Relaxed structures from a DFT study of these cases:
- the reaction Ga* + F* + HCOOH(g) → Ga(HCOO)* + HF(g) at a top Ga atom (originally bonded to 5 F) on GaF3(01-12) at its fivefold site
- the reaction Ga(HCOO)* + 2 F* → Ga vacancy + GaF2(HCOO)(g) at a top Ga atom (originally bonded to 5 F) on GaF3(01-12) at its fivefold site
- the reaction Ga* + 3 F* → Ga vacancy + GaF3(g) at a top Ga atom (originally bonded to 5 F) on GaF3(01-12) at its fivefold site
- the reaction Ga* + 3 F* + HCOOH(g) → Ga vacancy + GaF2(HCOO)(g) + HF(g) at a top Ga atom (originally bonded to 5 F) on GaF3(01-12) at its fivefold site
- the vacancy left by removing a top Ga atom (originally bonded to 5 F) and 3 F on GaF3(01-12) at its fivefold site
- the etch reaction GaF3(s) + HCOOH(g) → GaF2(HCOO)(g) + HF(g) of bulk GaF3 (R-3c)
- a top Ga atom (originally bonded to 5 F) carrying 1 HCOO (the surface has 1 F fewer) on GaF3(01-12) at its fivefold site

They can include metastable forms and reference structures, such as a clean host or a free molecule. Learned potentials proposed many of the starting structures, and made any amorphous part.

A slab (CF143Ga48HO2), relaxed in r2SCAN+rVV10 with the first 56 atoms held:
195
Lattice="14.2072 0 0 0.9766 14.1736 0 0 0 30" pbc="T T F"
F 6.819 0.623 6
F 13.922 0.623 6
F 3.511 4.167 6.001
F 10.614 4.166 6
F 7.306 7.71 6
F 14.411 7.71 6
F 3.999 11.253 6
F 11.103 11.253 6
F 2.131 0.551 7.268
F 9.235 0.551 7.268
F 4.355 1.89 7.332
F 11.459 1.89 7.331
F 5.927 4.095 7.269
F 13.031 4.095 7.268
F 1.047 5.433 7.332
F 8.151 5.433 7.331
F 2.62 7.638 7.269
F 9.723 7.638 7.268
F 4.843 8.977 7.332
F 11.947 8.977 7.331
F 6.415 11.182 7.269
F 13.519 11.181 7.269
F 1.536 12.52 7.332
F 8.639 12.52 7.331
Ga 0.254 0.226 7.605
Ga 7.357 0.226 7.605
Ga 4.05 3.77 7.606
Ga 11.153 3.77 7.605
Ga 0.742 7.313 7.606
Ga 7.846 7.313 7.605
Ga 4.538 10.857 7.606
Ga 11.642 10.857 7.605
Ga 3.792 0.278 8.02
Ga 10.896 0.278 8.02
Ga 0.484 3.821 8.02
Ga 7.588 3.821 8.02
Ga 4.28 7.365 8.02
Ga 11.384 7.365 8.02
Ga 0.973 10.908 8.02
Ga 8.076 10.908 8.02
F 7.137 2.047 8.249
F 14.241 2.047 8.249
F 2.252 3.317 8.225
F 9.355 3.317 8.225
F 3.829 5.591 8.25
F 10.933 5.591 8.249
F 6.048 6.86 8.226
F 13.151 6.86 8.225
F 7.626 9.134 8.249
F 14.729 9.134 8.25
F 2.74 10.403 8.226
F 9.844 10.403 8.225
F 4.318 12.678 8.249
F 11.421 12.678 8.249
F 6.536 13.947 8.225
F 13.639 13.947 8.225
F 4.578 3.438 9.459
F 11.675 3.443 9.463
F 1.236 7.019 9.501
F 8.371 6.99 9.462
F 5.061 10.537 9.466
F 12.162 10.54 9.469
F 1.748 14.072 9.466
F 8.857 14.078 9.466
F 3.417 0.877 9.711
F 10.523 0.878 9.711
F 7.218 4.422 9.711
F 14.301 4.418 9.701
F 3.92 7.967 9.71
F 11.022 7.977 9.707
F 7.705 11.512 9.71
F 14.811 11.495 9.717
F 2.463 4.415 10.845
F 5.769 0.885 10.859
F 12.872 0.89 10.868
F 1.007 2.23 10.851
F 8.119 2.243 10.874
F 9.569 4.431 10.863
F 4.831 5.775 10.862
F 11.91 5.788 10.861
F 6.264 7.974 10.851
F 13.373 7.986 10.925
F 1.505 9.321 10.929
F 8.608 9.334 10.872
F 2.951 11.515 10.862
F 10.052 11.525 10.863
F 5.297 12.872 10.877
F 12.401 12.878 10.878
Ga 0.468 0.46 11.221
Ga 7.574 0.468 11.217
Ga 4.271 4.009 11.205
Ga 11.374 4.013 11.212
Ga 8.062 7.556 11.213
Ga 4.751 11.092 11.22
Ga 11.857 11.1 11.223
Ga 0.967 7.546 11.304
Ga 0.717 4.003 11.45
Ga 4.026 0.471 11.477
Ga 11.13 0.476 11.482
Ga 7.825 4.017 11.479
Ga 4.525 7.551 11.48
Ga 11.618 7.566 11.473
Ga 1.207 11.098 11.491
Ga 8.312 11.105 11.48
F 2.217 0.056 11.833
F 9.321 0.057 11.832
F 3.738 2.3 11.835
F 10.834 2.305 11.838
F 6.018 3.59 11.826
F 13.115 3.592 11.833
F 0.405 5.811 11.825
F 7.532 5.844 11.84
F 2.736 7.09 11.807
F 9.806 7.138 11.813
F 4.23 9.381 11.842
F 11.311 9.396 11.838
F 6.504 10.685 11.827
F 13.601 10.691 11.84
F 0.91 12.933 11.839
F 8.017 12.934 11.841
F 0.103 1.102 12.999
F 7.204 1.106 12.987
F 3.895 4.64 12.974
F 11.024 4.651 12.989
F 7.697 8.194 12.982
F 4.392 11.737 12.989
F 11.484 11.748 12.991
F 0.692 8.1 13.098
F 4.565 0.139 13.237
F 11.671 0.137 13.242
F 1.235 3.578 13.195
F 8.38 3.675 13.231
F 5.091 7.201 13.224
F 12.113 7.206 13.221
F 1.761 10.803 13.242
F 8.847 10.766 13.239
F 1.544 5.879 14.253
F 11.953 2.448 14.449
F 6.298 4.584 14.407
F 3.018 8.089 14.414
F 10.058 8.129 14.442
F 2.481 1.049 14.451
F 9.578 1.026 14.457
F 4.886 2.442 14.475
F 8.666 5.984 14.483
F 5.361 9.532 14.468
F 12.428 9.54 14.473
F 6.761 11.665 14.459
F 13.861 11.679 14.46
F 2.03 13.091 14.52
F 9.138 13.074 14.478
Ga 4.508 4.24 14.647
F 13.39 4.536 14.619
Ga 0.685 0.718 14.689
Ga 7.776 0.695 14.675
Ga 11.555 4.235 14.683
Ga 8.263 7.785 14.673
Ga 4.959 11.324 14.679
Ga 12.065 11.338 14.677
Ga 1.246 7.675 14.881
Ga 1.032 4.232 15.002
Ga 4.284 0.677 15.092
Ga 11.381 0.686 15.092
Ga 8.078 4.223 15.086
Ga 4.769 7.769 15.083
Ga 11.857 7.771 15.07
Ga 1.453 11.284 15.104
Ga 8.561 11.308 15.098
F 2.858 3.767 15.343
F 13.652 7.263 15.277
F 6.134 0.244 15.379
F 13.249 0.308 15.4
F 7.612 2.372 15.425
F 9.919 3.765 15.382
F 4.326 5.893 15.437
F 11.376 5.902 15.429
F 6.627 7.319 15.363
F 0.985 9.464 15.388
F 8.106 9.458 15.438
F 3.323 10.874 15.382
F 10.419 10.894 15.38
F 4.8 13.008 15.431
F 11.913 13.016 15.445
F 0.565 2.425 15.47
F 3.917 1.259 16.693
F 11.037 1.285 16.692
F 7.691 4.771 16.692
O 1.644 7.067 16.662
F 4.474 8.323 16.707
F 11.505 8.299 16.695
F 1.109 11.859 16.712
F 8.206 11.874 16.705
O 0.896 4.923 16.753
C 1.312 6.014 17.251
H 1.387 6.026 18.343
